Relaxed structures: amorphous Si95Zr5 oxynitride with 71% N

A learned potential made each cell by melting and quenching, and DFT then relaxed it at 0 K.

A cell of the glass, with its volume free (N42O17Si38Zr2), relaxed in r2SCAN+rVV10:
99
Lattice="10.6446 0 0 0 10.6446 0 0 0 10.6446" pbc="T T T"
Si 7.668 3.666 0.149
N 2.988 4.479 0.381
Si 4.338 5.564 0.626
N 7.021 8.224 0.79
Si 3.034 2.79 0.933
Si 0.004 8.213 0.856
N 4.688 2.325 0.963
O 9.392 7.238 0.981
Si 2.71 7.908 0.992
Si 7.871 6.698 1.056
O 3.911 6.93 1.322
N 1.211 7.136 1.41
N 7.98 0.11 1.622
N 1.672 2.232 1.62
Zr 10.444 2.65 1.628
N 7.267 2.96 1.783
O 10.565 9.593 1.762
N 5.347 5.014 1.884
Si 5.584 3.352 2
O 2.858 9.161 1.992
Si 7.13 9.324 2.139
N 10.177 4.552 2.326
Si 0.595 5.996 2.574
O 5.701 9.808 2.613
Si 9.341 10.233 2.597
Si 7.734 1.472 2.662
N 7.585 6.025 2.666
N 9.456 1.228 3.304
Si 5.943 5.956 3.322
O 4.732 3.113 3.362
Si 8.992 5.299 3.387
O 1.871 5.354 3.39
N 8.429 8.995 3.395
O 5.188 7.344 3.538
N 10.03 6.635 3.598
Zr 4.127 9.127 3.554
N 6.764 1.309 4.018
Si 5.113 1.82 4.232
N 4.045 0.583 4.348
Si 9.18 7.828 4.462
N 8.653 4.626 5.044
N 6.046 5.251 4.977
Si 2.053 5.535 4.979
Si 9.905 1.177 5.113
O 10.523 2.69 5.217
O 2.293 7.119 5.242
O 8.01 7.155 5.445
O 10.385 8.274 5.407
N 0.451 0.142 5.461
N 3.35 4.72 5.691
N 3.802 9.128 5.68
Si 6.827 1.258 5.787
N 5.555 2.53 5.765
Si 5.006 4.13 5.835
Si 10.048 4.057 5.813
Si 7.471 5.664 5.874
Si 4.148 0.08 5.958
N 0.649 5.191 5.962
N 8.458 1.056 6.274
Si 0.295 9.445 6.377
Si 2.889 8.031 6.461
N 5.833 0.07 6.596
O 3.193 0.872 7.048
Si 3.487 5.367 7.313
N 1.592 8.73 7.381
N 3.796 7.031 7.511
N 4.865 4.43 7.555
N 9.721 9.46 7.581
O 10.055 3.896 7.652
Si 0.51 5.338 7.651
N 7.354 5.428 7.69
Si 8.837 0.226 7.836
N 2.07 5.029 8.275
Si 5.933 10.365 8.261
O 9.918 1.336 8.436
N 10.067 6.411 8.353
Si 3.261 0.989 8.65
Si 5.969 4.897 8.716
Si 9.824 8.157 8.664
Si 8.406 6.104 8.894
N 5.58 8.776 8.928
N 7.528 10.404 8.909
N 4.917 0.801 9.122
Si 10.033 2.798 9.054
Si 4.375 7.546 9.059
N 8.241 7.765 9.128
Si 1.756 9.082 9.086
O 2.138 0.025 9.293
N 3.257 2.543 9.456
Si 2.278 3.96 9.549
O 0.797 3.286 9.708
N 6.283 3.461 9.708
N 5.045 6.047 9.732
Si 7.104 8.815 9.747
Si 5.019 2.294 9.908
N 2.948 8.143 9.912
N 0.268 8.699 9.883
N 9.105 2.902 10.433
N 7.882 5.421 10.463

A cell of the glass, with its volume free (N42O17Si38Zr2), relaxed in r2SCAN+rVV10:
99
Lattice="10.3649 0 0 0 10.3649 0 0 0 10.3649" pbc="T T T"
Si 2.633 5.103 0.1
Si 7.255 0.211 0.183
N 7.718 3.268 0.388
N 9.401 5.575 0.393
Si 6.552 7.902 0.561
Si 1.245 9.237 0.571
N 5.918 1.264 0.666
N 0.308 0.296 0.753
O 4.11 4.921 0.866
O 3.425 2.171 1.013
N 8.259 7.974 0.972
Si 5.473 5.766 1.126
N 1.524 4.827 1.378
N 7.674 0.009 1.786
Si 10.349 5.386 1.834
N 5.592 7.308 1.863
Si 7.564 3.715 2.029
N 6.617 5.111 2.232
N 1.751 9.311 2.197
Si 6.409 1.026 2.295
Si 0.557 0.236 2.435
Si 8.382 8.968 2.385
O 9.347 3.963 2.455
Zr 2.75 3.187 2.616
N 0.906 1.819 2.911
N 7.153 2.4 3.03
O 10.069 6.445 3.097
N 9.734 9.62 3.268
N 5.499 0.091 3.416
O 3.656 4.723 3.426
Si 6.532 6.601 3.433
O 3.063 7.215 3.365
Si 10.235 2.957 3.522
N 7.319 8.259 3.535
Si 2.312 8.594 3.622
O 1.05 3.986 4.089
N 3.966 2.308 4.169
Si 4.192 0.644 4.323
O 7.848 5.927 4.331
Si 3.611 6.008 4.347
Si 6.569 9.505 4.406
N 2.88 10.032 4.418
Si 7.63 2.041 4.649
N 5.217 6.453 4.743
Si 9.264 6.624 4.674
N 9.24 2.63 4.838
N 7.786 0.31 4.888
Si 9.334 9.78 4.939
N 1.416 8.308 5.122
Si 4.864 2.535 5.614
O 6.48 2.797 5.565
Si 1.138 4.591 5.629
O 5.695 8.85 5.634
N 0.27 0.37 5.704
N 2.469 5.729 5.668
N 9.073 8.205 5.662
Si 1.765 9.881 5.719
N 10.332 5.859 5.784
O 4.852 0.858 5.929
Si 1.295 6.955 6.105
Si 10.18 1.987 6.157
Si 5.458 7.199 6.293
N 0.912 3.232 6.727
O 4.02 3.175 6.802
N 6.988 6.878 6.931
O 2.612 10.096 7.071
Si 8.172 8.098 7.181
O 9.034 1.759 7.25
N 7.469 9.667 7.484
N 4.589 8.025 7.648
Zr 5.318 9.964 7.601
N 4.872 5.474 7.736
O 1.288 7.44 7.655
Si 8.045 0.774 8.015
Si 4.127 4.043 8.18
O 6.748 1.76 8.308
Si 7.223 6.076 8.412
Si 1.211 3.056 8.492
Si 2.534 0.26 8.631
N 7.751 4.464 8.606
N 1.217 1.327 8.74
N 8.612 7.198 8.659
Si 4.498 6.738 8.764
N 4.1 0.802 8.926
N 2.531 4.046 9.001
Si 1.792 7.686 9.166
Si 6.749 3.181 9.265
N 5.084 3.304 9.409
N 8.636 0.606 9.582
N 10.198 3.088 9.59
N 2.273 9.266 9.579
N 3.018 6.62 9.67
N 6.042 6.557 9.838
Si 10.208 1.326 9.85
Si 8.93 4.182 9.9
O 6.349 9.266 9.986
Si 4.529 1.845 10.214
Si 9.307 7.212 10.21
N 0.529 7.765 10.359

A cell of the glass, with its volume free (N42O17Si38Zr2), relaxed in r2SCAN+rVV10:
99
Lattice="10.4288 0 0 0 10.4288 0 0 0 10.4288" pbc="T T T"
O 3.806 4.291 0.039
Si 4.534 8.591 0.119
O 8.067 2.101 0.382
Si 7.356 4.474 0.452
N 6.836 6.164 0.51
N 4.317 10.242 0.622
Si 7.822 0.507 0.701
N 0.25 1.913 0.894
Si 0.693 6.191 0.898
Si 2.96 0.805 1.053
Si 4.375 3.573 1.354
N 6.099 3.684 1.354
O 8.697 4.335 1.37
Si 10.014 3.381 1.529
N 0.077 7.531 1.491
N 0.781 4.673 1.575
N 5.213 8.143 1.695
O 1.706 10.337 1.672
N 3.192 2.336 1.844
N 9.099 10.359 1.829
N 6.717 0.044 1.976
Si 0.236 0.548 2.029
Si 6.577 7.079 1.984
Si 5.174 9.87 2.021
N 7.949 7.934 2.723
Si 9.673 7.47 2.938
Si 7.901 9.666 2.917
O 4.142 0.186 3.029
N 4.338 4.138 3.027
Si 6.029 4.179 3.024
N 10.065 3.253 3.288
Si 0.458 4.778 3.303
N 6.205 5.932 3.292
Si 3.034 3.172 3.407
N 9.768 5.946 3.715
N 0.378 0.736 3.783
O 10.29 8.628 3.951
N 1.955 4.458 4.056
N 7.04 3.579 4.168
O 4.146 7.638 4.263
Si 3.566 0.393 4.52
Si 10.227 2.136 4.476
O 7.499 10.016 4.478
N 3.059 2.022 4.707
Si 5.193 6.452 4.679
Zr 7.962 5.62 4.808
Si 0.649 9.767 4.772
N 2.368 9.602 4.934
O 8.771 1.828 5.327
N 4.792 10.021 5.407
Si 2.363 5.257 5.528
Si 3.741 8.67 5.472
Si 7.319 2.865 5.65
N 4.085 5.523 5.734
Si 6.461 10.28 5.738
O 1.322 6.49 5.784
N 6.406 6.879 5.759
N 9.029 7.193 6.041
N 0.569 2.285 6.12
N 6.354 1.539 6.243
Si 2.468 2.534 6.242
N 10.306 10.102 6.376
N 7.755 4.278 6.484
Si 9.636 1.229 6.738
N 1.971 4.12 6.744
Si 0.018 6.713 6.82
Si 7.578 7.63 6.785
O 3.959 7.943 6.906
N 7.033 9.27 7.047
Si 4.343 6.378 7.233
N 3.716 2.408 7.389
Si 0.326 3.628 7.446
Si 5.231 1.656 7.609
N 10.027 5.164 7.579
O 2.277 10.147 7.607
Si 0.732 9.614 7.796
N 9.047 2.153 7.968
Si 8.286 5.018 7.952
N 0.784 7.895 7.957
O 2.941 6.063 8.125
N 4.892 0.114 8.282
N 7.767 6.681 8.255
O 5.322 5.925 8.443
Si 6.393 9.708 8.625
O 6.115 2.457 8.704
Zr 2.934 3.828 8.766
N 1.03 3.026 8.879
Si 2.108 7.303 8.903
Si 3.307 10.244 8.883
O 0.221 0.159 9.041
Si 7.742 2.238 9.136
N 7.854 4.091 9.309
Si 6.487 6.752 9.352
N 7.476 0.254 9.481
N 5.876 8.327 9.506
N 3.096 8.537 9.567
Si 0.884 1.551 9.723
N 2.561 1.111 9.835
O 1.557 6.226 9.999

A cell of the glass, with its volume free (N42O17Si38Zr2), relaxed in r2SCAN+rVV10:
99
Lattice="10.5379 0 0 0 10.5379 0 0 0 10.5379" pbc="T T T"
Si 5.478 2.648 0.326
N 0.318 6.596 0.282
Si 0.215 8.409 0.355
N 3.387 5.894 0.557
Si 8.912 0.264 0.736
N 5.818 0.975 0.697
N 6.263 4.225 0.719
N 9.19 9.008 0.66
Si 7.831 7.82 0.841
N 10.145 1.533 0.877
N 6.4 8.82 0.875
Si 9.511 5.686 1.06
Zr 1.654 4.886 1.169
Si 2.913 1.857 1.383
N 4.218 3.004 1.423
O 1.35 8.962 1.356
Si 2.932 9.316 1.353
Si 6.353 10.316 1.788
N 8.401 6.571 1.911
N 3.038 0.299 2.113
Si 10.334 2.698 2.135
N 9.99 4.408 2.081
Si 3.55 6.501 2.137
N 7.931 0.317 2.193
N 1.64 2.844 2.202
N 3.806 8.169 2.3
Si 5.377 4.143 2.371
N 2.045 6.021 2.893
N 4.395 5.334 3.137
O 5.591 10.019 3.196
N 9.507 2.195 3.542
N 6.553 3.763 3.579
Si 8.328 0.916 3.739
Si 4.507 8.863 3.686
Si 2.917 0.425 3.841
Si 2.229 2.629 3.845
Zr 8.549 4.997 3.807
O 3.719 1.944 3.906
Si 2.917 5.336 4.218
N 1.486 1.186 4.333
O 7.86 6.676 4.491
N 5.262 7.738 4.616
N 1.991 3.975 4.696
N 3.302 9.588 4.652
N 7.021 1.341 4.847
Si 10.462 1.339 4.809
N 9.44 10.524 4.76
Si 6.486 3.009 5.126
Si 6.79 7.531 5.338
N 10.173 5.236 5.414
N 7.418 9.112 5.75
Si 6.369 10.532 5.737
Si 0.725 4.011 5.832
N 3.267 5.896 5.821
N 7.766 3.965 5.912
O 10.023 7.906 5.866
N 10.375 2.535 6.016
Si 4.51 7.052 6.022
Si 9.162 9.312 5.965
N 4.943 0.177 6.414
O 5.418 3.185 6.435
N 6.01 6.401 6.452
Si 3.526 9.771 6.463
Si 9.849 6.437 6.562
Si 8.887 2.92 6.748
O 3.968 8.242 6.942
Si 7.163 5.334 7.011
O 8.326 6.426 7.102
O 1.593 4.188 7.21
N 2.094 10.188 7.155
O 8.199 1.564 7.341
Si 2.821 5.225 7.389
N 9.643 9.844 7.488
Si 5.401 3.555 8.067
O 9.316 3.681 8.078
Si 0.8 10.009 8.106
N 10.481 6.058 8.159
Si 9.094 0.629 8.389
N 4.114 4.662 8.401
N 6.76 4.593 8.492
N 2.492 6.455 8.562
N 0.174 0.961 8.879
Si 10.167 4.597 9.033
Si 0.996 7.007 9.047
O 5.78 9.84 9.01
N 5.56 2.245 9.164
N 0.799 8.658 9.296
Si 3.873 6.079 9.49
O 5.013 7.244 9.455
Si 6.333 0.722 9.594
N 8.062 0.616 9.763
N 0.733 3.747 9.996
Si 0.714 2.002 10.08
Si 7.165 5.152 10.056
O 7.379 6.789 10.125
Si 5.224 8.729 10.073
O 8.877 4.861 10.215
O 2.285 1.619 10.441
O 3.725 9.273 10.477

A cell of the glass, with its volume free (N42O17Si38Zr2), relaxed in r2SCAN+rVV10:
99
Lattice="10.2469 0 0 0 10.2469 0 0 0 10.2469" pbc="T T T"
O 8.62 5.413 0.033
Si 2.634 1.881 0.24
N 4.144 2.781 0.228
N 4.775 8.082 0.198
O 3.225 0.387 0.422
N 1.225 5.348 0.4
O 7.287 7.388 0.447
Si 5.03 4.277 0.521
Si 8.866 7.063 0.493
Si 9.738 1.548 0.717
N 3.959 5.598 0.694
O 9.748 10.187 0.731
N 1.213 2.025 1.345
Si 6.093 7.968 1.35
Si 7.048 2.661 1.509
Zr 0.204 4.082 1.635
Si 2.51 5.696 1.55
O 6.71 9.461 1.641
N 8.762 2.566 1.66
N 6.254 4.182 1.737
N 9.737 7.799 1.841
Si 10.13 9.486 2.157
O 4.296 9.582 2.296
N 2.197 7.185 2.352
N 5.933 1.705 2.549
O 2.038 4.501 2.564
N 1.552 9.841 2.629
Si 5.783 10.225 2.734
N 6.066 6.909 2.778
Si 2.93 8.791 2.793
Si 1.764 1.313 2.919
Si 0.451 6.824 2.906
N 9.704 5.335 3.026
O 3.287 1.84 3.133
Si 6.02 5.157 3.133
O 9.314 0.243 3.194
Si 4.708 2.555 3.568
N 4.527 4.371 3.706
Si 6.721 7.7 4.201
N 6.166 9.369 4.156
N 0.894 1.887 4.291
Si 8.767 4.531 4.302
Si 9.463 1.363 4.43
N 7.1 4.842 4.385
N 3.432 8.623 4.417
N 0.644 7.445 4.466
O 8.292 7.444 4.455
N 8.573 2.81 4.676
N 5.158 2.036 5.139
Si 2.211 7.654 5.122
Si 3.789 4.847 5.204
Si 4.95 8.93 5.3
Si 9.54 7.009 5.44
O 9.126 0.339 5.645
N 5.763 7.414 5.615
N 9.486 5.277 5.718
Si 1.672 2.349 5.789
N 2.936 6.237 5.769
Zr 6.765 3.126 5.904
N 2.897 3.547 5.908
N 2.604 0.973 6.387
Si 4.311 1.281 6.437
N 5.083 4.761 6.52
N 2.118 8.382 6.624
N 5.092 9.997 6.649
N 9.547 7.977 6.782
N 0.365 2.779 6.892
Si 9.337 9.687 6.947
Si 5.748 6.381 6.957
Si 9.703 4.268 7.077
N 7.179 1.585 7.427
Si 3.815 3.806 7.391
Si 2.953 7.11 7.351
Si 2.067 9.866 7.361
N 0.463 0.09 7.773
Si 6.438 0.058 7.763
N 4.571 2.359 7.825
N 7.28 6.489 7.844
N 7.836 9.36 7.843
N 8.124 3.962 7.915
N 4.512 6.977 7.996
Si 8.391 7.757 8.021
Si 0.484 1.73 8.249
O 0.261 5.126 8.165
O 2.853 4.5 8.488
O 3.047 9.452 8.599
Si 7.919 2.411 8.703
O 2.083 6.882 8.708
Si 7.482 5.212 9.006
Si 1.569 5.402 9.027
O 1.878 2.008 9.052
N 5.491 0.255 9.245
N 9.479 2.042 9.345
O 9.369 7.653 9.332
Si 5.238 1.942 9.381
N 5.828 5.136 9.48
Si 4.701 6.538 9.654
Si 4.155 9.59 9.772
N 6.777 2.501 9.996
